Relaxed structures from a DFT study of these cases:
- the etch step (*Si)2GeF2 + H(g) → (*Si)GeHF2 + *Si• (H• breaking the Ge-Si back bond, from the Ge side; once the site has reacted with 1 F2) on Si0.5Ge0.5(100)-(2×1), with one F on each dimer atom
- the etch step H(g) → H (on its neighbour Si), with the surface's Ge-Si parted (the first reaction of H• near the Ge-Si back bond of (*Si)2GeF2; once the site has reacted with 1 F2) on Si0.5Ge0.5(100)-(2×1), with one F on each dimer atom

They can include metastable forms and reference structures, such as a clean host or a free molecule. Learned potentials proposed many of the starting structures, and made any amorphous part.

A slab (F10Ge28H17Si28, net moment 1 μB), relaxed in r2SCAN+rVV10 with the first 32 atoms held:
83
Lattice="11.0667 0 0 0 11.0667 0 0 0 25" pbc="T T F"
H 3.598 0.842 6.015
H 9.121 0.841 6.005
H 4.704 1.916 6.021
H 10.257 1.954 6.036
H 0.807 3.582 6.037
H 6.372 3.599 6.016
H 1.93 4.685 6.029
H 7.483 4.721 6.046
H 9.133 6.326 6.044
H 3.584 6.371 6
H 4.724 7.489 6.036
H 10.237 7.505 6.044
H 0.831 9.102 6.049
H 6.342 9.119 6.042
H 1.928 10.234 6.016
H 7.467 10.225 6.018
Ge 2.767 0 6.959
Ge 8.3 0 6.959
Si 0 2.767 6.959
Ge 5.533 2.767 6.959
Ge 2.767 5.533 6.959
Si 8.3 5.533 6.959
Si 0 8.3 6.959
Si 5.533 8.3 6.959
Si 1.383 1.383 8.343
Ge 6.917 1.383 8.343
Si 4.15 4.15 8.343
Ge 9.683 4.15 8.343
Si 1.383 6.917 8.343
Si 6.917 6.917 8.343
Ge 4.15 9.683 8.343
Ge 9.683 9.683 8.343
Si 2.727 2.807 9.677
Si 0.055 5.516 9.7
Ge 5.555 5.521 9.724
Ge 2.721 8.292 9.739
Si 8.261 8.307 9.686
Si 5.548 11.056 9.714
Ge 0.008 0.026 9.768
Ge 8.328 2.743 9.779
Ge 4.122 1.392 11.002
Ge 9.662 6.895 10.986
Si 1.375 4.14 11.127
Si 6.96 4.16 11.092
Si 1.364 9.677 11.124
Si 9.722 1.401 11.192
Ge 4.158 6.929 11.156
Ge 6.913 9.678 11.153
Ge 5.538 2.791 12.408
Si 8.319 5.555 12.396
Si 2.774 11.053 12.384
Si 0.023 2.772 12.538
Ge 11.005 8.261 12.463
Ge 8.336 0.032 12.605
Ge 2.765 5.514 12.574
Si 5.512 8.311 12.563
Si 6.865 6.801 13.703
Si 1.471 1.359 13.796
Si 4.145 9.773 13.832
Ge 9.668 4.221 13.875
Si 9.799 9.725 13.919
Ge 6.851 1.427 13.958
Ge 4.222 4.136 13.977
Ge 1.356 6.967 13.955
Si 0.557 10.686 15.043
Si 5.035 0.44 15.129
Ge 3.311 2.174 15.097
Ge 7.76 3.363 15.132
Si 6.054 5.15 15.12
Ge 2.29 8.922 15.079
Si 0.162 5.383 15.248
F 6.914 9.258 15.54
F 1.239 4.251 15.588
Ge 8.604 8.875 15.814
F 8.565 7.126 15.889
F 0.138 0 16.542
F 5.707 5.616 16.604
F 5.316 0.103 16.659
F 10.748 5.913 16.654
F 2.702 8.546 16.731
F 2.882 2.411 16.769
F 8.234 2.961 16.763
H 8.896 9.321 17.239

A slab (F10Ge28H17Si28), relaxed in r2SCAN+rVV10 with the first 32 atoms held:
83
Lattice="11.0667 0 0 0 11.0667 0 0 0 25" pbc="T T F"
H 3.598 0.842 6.015
H 9.121 0.841 6.005
H 4.704 1.916 6.021
H 10.257 1.954 6.036
H 0.807 3.582 6.037
H 6.372 3.599 6.016
H 1.93 4.685 6.029
H 7.483 4.721 6.046
H 9.133 6.326 6.044
H 3.584 6.371 6
H 4.724 7.489 6.036
H 10.237 7.505 6.044
H 0.831 9.102 6.049
H 6.342 9.119 6.042
H 1.928 10.234 6.016
H 7.467 10.225 6.018
Ge 2.767 0 6.959
Ge 8.3 0 6.959
Si 0 2.767 6.959
Ge 5.533 2.767 6.959
Ge 2.767 5.533 6.959
Si 8.3 5.533 6.959
Si 0 8.3 6.959
Si 5.533 8.3 6.959
Si 1.383 1.383 8.343
Ge 6.917 1.383 8.343
Si 4.15 4.15 8.343
Ge 9.683 4.15 8.343
Si 1.383 6.917 8.343
Si 6.917 6.917 8.343
Ge 4.15 9.683 8.343
Ge 9.683 9.683 8.343
Si 2.729 2.803 9.675
Si 0.044 5.518 9.701
Ge 5.55 5.524 9.725
Ge 2.74 8.289 9.727
Si 8.26 8.301 9.689
Si 5.551 11.045 9.72
Ge 0.002 0.029 9.762
Ge 8.32 2.759 9.783
Ge 4.121 1.382 10.999
Ge 9.66 6.904 11.004
Si 1.361 4.131 11.116
Si 6.948 4.177 11.108
Si 1.389 9.684 11.081
Si 9.698 1.39 11.185
Ge 4.155 6.923 11.169
Ge 6.911 9.655 11.171
Ge 5.541 2.77 12.402
Si 8.315 5.559 12.425
Ge 11.052 8.296 12.412
Si 2.765 11.051 12.378
Si 0.015 2.748 12.52
Ge 8.326 0.022 12.616
Ge 2.735 5.51 12.564
Si 5.5 8.298 12.601
Si 1.451 1.343 13.791
Si 6.814 6.737 13.806
Si 4.119 9.774 13.841
Si 9.94 9.824 13.831
Ge 4.175 4.098 13.931
Ge 9.654 4.17 13.851
Ge 1.335 6.967 13.939
Ge 6.819 1.389 13.973
H 9.276 8.888 15.032
Ge 3.268 2.179 15.083
Ge 7.746 3.313 15.129
Si 5.973 5.025 15.13
Ge 2.277 8.906 15.087
Si 0.589 10.697 15.091
Si 4.989 0.437 15.155
Si 11.013 5.545 15.218
F 6.877 9.561 15.426
Ge 7.831 8.073 15.574
F 0.863 4.621 16.121
F 10.074 6.395 16.192
F 0.142 0.029 16.569
F 5.602 5.495 16.606
F 5.217 0.132 16.696
F 2.79 2.518 16.722
F 2.729 8.494 16.718
F 8.249 2.965 16.76
F 7.566 7.693 17.232

A slab (F10Ge28H17Si28, net moment 1 μB), relaxed in r2SCAN+rVV10 with the first 32 atoms held:
83
Lattice="11.0667 0 0 0 11.0667 0 0 0 25" pbc="T T F"
H 3.598 0.842 6.015
H 9.121 0.841 6.005
H 4.704 1.916 6.021
H 10.257 1.954 6.036
H 0.807 3.582 6.037
H 6.372 3.599 6.016
H 1.93 4.685 6.029
H 7.483 4.721 6.046
H 9.133 6.326 6.044
H 3.584 6.371 6
H 4.724 7.489 6.036
H 10.237 7.505 6.044
H 0.831 9.102 6.049
H 6.342 9.119 6.042
H 1.928 10.234 6.016
H 7.467 10.225 6.018
Ge 2.767 0 6.959
Ge 8.3 0 6.959
Si 0 2.767 6.959
Ge 5.533 2.767 6.959
Ge 2.767 5.533 6.959
Si 8.3 5.533 6.959
Si 0 8.3 6.959
Si 5.533 8.3 6.959
Si 1.383 1.383 8.343
Ge 6.917 1.383 8.343
Si 4.15 4.15 8.343
Ge 9.683 4.15 8.343
Si 1.383 6.917 8.343
Si 6.917 6.917 8.343
Ge 4.15 9.683 8.343
Ge 9.683 9.683 8.343
Si 2.729 2.803 9.676
Si 0.046 5.515 9.7
Ge 5.552 5.525 9.728
Ge 2.75 8.286 9.731
Si 8.254 8.304 9.687
Si 5.542 11.051 9.718
Ge 0.006 0.031 9.76
Ge 8.322 2.757 9.794
Ge 4.12 1.389 11.007
Ge 9.673 6.915 10.989
Si 1.363 4.127 11.116
Si 6.952 4.188 11.116
Si 1.413 9.698 11.072
Si 9.694 1.376 11.194
Ge 4.16 6.913 11.185
Ge 6.892 9.658 11.159
Ge 5.54 2.783 12.408
Si 8.329 5.592 12.435
Ge -0.001 8.317 12.381
Si 2.778 11.049 12.396
Si 0.017 2.741 12.516
Ge 2.729 5.505 12.578
Si 5.501 8.311 12.622
Ge 8.319 11.053 12.61
Si 1.401 1.297 13.8
Ge 9.664 4.173 13.842
Si 6.853 6.786 13.827
Ge 1.319 6.974 13.925
Si 9.78 9.644 13.861
Si 4.096 9.752 13.889
Ge 6.816 1.375 13.951
Ge 4.152 4.079 13.952
H 9.101 8.604 14.677
Ge 3.235 2.135 15.101
Ge 7.763 3.288 15.1
Si 6.007 5.01 15.11
Ge 2.221 8.903 15.115
Si 0.46 10.624 15.067
Si 4.998 0.427 15.16
Si 10.978 5.58 15.22
F 7.11 9.822 15.434
F 5.193 8.218 16.077
F 0.822 4.682 16.158
F 10.011 6.438 16.151
Ge 6.967 8.176 16.16
F 5.73 5.435 16.627
F 0.066 11.06 16.551
F 5.232 0.152 16.71
F 2.768 2.504 16.738
F 8.243 2.97 16.747
F 2.5 8.524 16.79

A slab (F10Ge28H17Si28, net moment 1 μB), relaxed in r2SCAN+rVV10 with the first 32 atoms held:
83
Lattice="11.0667 0 0 0 11.0667 0 0 0 25" pbc="T T F"
H 3.598 0.842 6.015
H 9.121 0.841 6.005
H 4.704 1.916 6.021
H 10.257 1.954 6.036
H 0.807 3.582 6.037
H 6.372 3.599 6.016
H 1.93 4.685 6.029
H 7.483 4.721 6.046
H 9.133 6.326 6.044
H 3.584 6.371 6
H 4.724 7.489 6.036
H 10.237 7.505 6.044
H 0.831 9.102 6.049
H 6.342 9.119 6.042
H 1.928 10.234 6.016
H 7.467 10.225 6.018
Ge 2.767 0 6.959
Ge 8.3 0 6.959
Si 0 2.767 6.959
Ge 5.533 2.767 6.959
Ge 2.767 5.533 6.959
Si 8.3 5.533 6.959
Si 0 8.3 6.959
Si 5.533 8.3 6.959
Si 1.383 1.383 8.343
Ge 6.917 1.383 8.343
Si 4.15 4.15 8.343
Ge 9.683 4.15 8.343
Si 1.383 6.917 8.343
Si 6.917 6.917 8.343
Ge 4.15 9.683 8.343
Ge 9.683 9.683 8.343
Si 2.727 2.807 9.677
Si 0.055 5.516 9.7
Ge 5.555 5.521 9.724
Ge 2.721 8.292 9.739
Si 8.261 8.307 9.686
Si 5.548 11.056 9.715
Ge 0.008 0.026 9.768
Ge 8.328 2.743 9.779
Ge 4.122 1.391 11.002
Ge 9.662 6.895 10.986
Si 1.375 4.14 11.127
Si 6.96 4.16 11.092
Si 1.364 9.677 11.124
Si 9.722 1.401 11.192
Ge 4.158 6.929 11.157
Ge 6.913 9.678 11.153
Ge 5.538 2.791 12.408
Si 8.319 5.555 12.396
Si 2.774 11.053 12.384
Si 0.023 2.772 12.538
Ge 11.005 8.26 12.464
Ge 8.336 0.032 12.605
Ge 2.765 5.514 12.574
Si 5.512 8.311 12.563
Si 6.866 6.801 13.703
Si 1.471 1.359 13.796
Si 4.145 9.773 13.832
Ge 9.668 4.221 13.874
Si 9.799 9.725 13.919
Ge 6.85 1.427 13.958
Ge 4.223 4.136 13.977
Ge 1.356 6.967 13.955
Si 0.557 10.686 15.043
Si 5.035 0.44 15.129
Ge 3.311 2.174 15.097
Ge 7.76 3.362 15.132
Si 6.054 5.15 15.121
Ge 2.29 8.922 15.079
Si 0.162 5.384 15.248
F 6.911 9.262 15.534
F 1.238 4.252 15.591
Ge 8.6 8.88 15.815
F 8.559 7.131 15.895
F 0.138 -0.001 16.542
F 5.707 5.615 16.604
F 5.316 0.104 16.659
F 10.744 5.916 16.652
F 2.702 8.545 16.731
F 2.882 2.411 16.769
F 8.234 2.959 16.762
H 8.889 9.331 17.238

A slab (F10Ge28H17Si28, net moment 1 μB), relaxed in r2SCAN+rVV10 with the first 32 atoms held:
83
Lattice="11.0667 0 0 0 11.0667 0 0 0 25" pbc="T T F"
H 3.598 0.842 6.015
H 9.121 0.841 6.005
H 4.704 1.916 6.021
H 10.257 1.954 6.036
H 0.807 3.582 6.037
H 6.372 3.599 6.016
H 1.93 4.685 6.029
H 7.483 4.721 6.046
H 9.133 6.326 6.044
H 3.584 6.371 6
H 4.724 7.489 6.036
H 10.237 7.505 6.044
H 0.831 9.102 6.049
H 6.342 9.119 6.042
H 1.928 10.234 6.016
H 7.467 10.225 6.018
Ge 2.767 0 6.959
Ge 8.3 0 6.959
Si 0 2.767 6.959
Ge 5.533 2.767 6.959
Ge 2.767 5.533 6.959
Si 8.3 5.533 6.959
Si 0 8.3 6.959
Si 5.533 8.3 6.959
Si 1.383 1.383 8.343
Ge 6.917 1.383 8.343
Si 4.15 4.15 8.343
Ge 9.683 4.15 8.343
Si 1.383 6.917 8.343
Si 6.917 6.917 8.343
Ge 4.15 9.683 8.343
Ge 9.683 9.683 8.343
Si 2.732 2.807 9.673
Si 0.053 5.52 9.699
Ge 5.546 5.525 9.726
Ge 2.726 8.291 9.747
Si 8.26 8.307 9.688
Si 5.551 11.053 9.712
Ge 0.005 0.023 9.763
Ge 8.324 2.747 9.781
Ge 4.131 1.393 10.994
Ge 9.667 6.903 10.99
Si 1.38 4.143 11.115
Si 6.942 4.159 11.091
Si 1.359 9.676 11.12
Si 9.708 1.385 11.184
Ge 4.157 6.924 11.182
Ge 6.915 9.681 11.158
Ge 5.547 2.772 12.42
Si 8.315 5.551 12.384
Si 2.781 11.052 12.36
Si 0.038 2.748 12.495
Ge 11.008 8.27 12.476
Ge 8.338 0.019 12.622
Ge 2.748 5.511 12.594
Si 5.528 8.314 12.591
Si 1.468 1.341 13.761
Ge 9.667 4.159 13.805
Si 6.918 6.819 13.755
Si 4.112 9.765 13.832
Si 9.771 9.696 13.946
Ge 6.84 1.395 13.99
Ge 4.231 4.138 13.97
Ge 1.337 6.959 13.981
Si 4.99 0.435 15.139
Ge 3.275 2.195 15.09
Ge 7.78 3.332 15.125
Si 6.082 5.125 15.125
Ge 2.252 8.932 15.106
Si 0.526 10.714 15.059
Si 10.926 5.578 15.213
F 9.855 6.46 16.007
Ge 8.672 9.097 15.989
F 0.674 4.726 16.269
F 8.007 10.696 16.262
H 7.573 8.125 16.393
F 0.191 0.21 16.508
F 5.242 0.002 16.648
F 5.74 5.582 16.614
F 2.772 2.519 16.724
F 2.746 8.557 16.732
F 8.294 3.042 16.761
F 9.946 8.964 17.149
